Relaxed point defects in YTa2N4 (Cmcm)

Each is one defect in a periodic cell, named by the atoms that it adds and removes. Nearby atoms may have rearranged, and its site needn't be the most stable one. Unless it was free, the lattice is the bulk crystal's, which may come from another functional.

One interstitial Ni atom (N40NiTa20Y10), relaxed in r2SCAN with the lattice free:
71
Lattice="7.7966 -5.0985 0 7.7966 5.0985 0 0 0 10.3699" pbc="T T T"
N 0.009 -0.003 0.02
N 6.232 -0.003 0.02
N 9.368 0.004 0.003
N 12.466 0.004 0.003
N 3.121 0.018 0.072
Ta 4.684 -1.32 0.714
Ta 7.78 -1.296 0.704
Ta 10.917 -1.344 0.721
Ta 6.258 3.803 0.704
Ta 9.354 3.779 0.714
N 6.24 -2.74 1.157
N 9.353 -2.734 1.173
N 4.685 2.365 1.173
N 7.798 2.359 1.157
N 10.917 2.374 1.164
Y 7.795 -3.897 2.588
N 1.542 -0.589 2.588
N 4.699 -0.589 2.588
N 7.802 -0.575 2.588
N 10.917 -0.574 2.588
N 14.032 -0.575 2.588
Y 3.121 1.139 2.588
Y 6.243 1.201 2.588
Y 9.358 1.189 2.588
Y 12.477 1.189 2.588
N 6.24 -2.74 4.02
N 9.353 -2.734 4.003
N 4.685 2.365 4.003
N 7.798 2.359 4.02
N 10.917 2.374 4.012
Ta 4.684 -1.32 4.463
Ta 7.78 -1.296 4.472
Ta 10.917 -1.344 4.455
Ta 6.258 3.803 4.472
Ta 9.354 3.779 4.463
N 3.121 0.018 5.104
N 0.009 -0.003 5.156
N 6.232 -0.003 5.156
N 9.368 0.004 5.174
N 12.466 0.004 5.174
Ta 9.308 -3.773 5.841
Ta 4.73 1.326 5.841
Ta 6.247 -3.799 5.866
Ta 7.792 1.3 5.866
Ta 10.917 1.324 5.869
N 4.678 -2.38 6.324
N 7.819 -2.357 6.334
N 10.917 -2.293 6.306
N 6.219 2.742 6.334
N 9.36 2.719 6.324
Y 3.121 -1.248 7.773
Y 6.229 -1.228 7.773
Y 9.331 -1.1 7.773
Y 12.504 -1.1 7.773
N 1.523 0.475 7.773
N 4.719 0.475 7.773
N 7.773 0.599 7.773
N 10.917 0.619 7.773
N 14.061 0.599 7.773
Ni 3.121 1.618 7.773
Y 7.809 3.87 7.773
N 4.678 -2.38 9.222
N 7.819 -2.357 9.212
N 10.917 -2.293 9.24
N 6.219 2.742 9.212
N 9.36 2.719 9.222
Ta 6.247 -3.799 9.68
Ta 9.308 -3.773 9.705
Ta 4.73 1.326 9.705
Ta 7.792 1.3 9.68
Ta 10.917 1.324 9.677
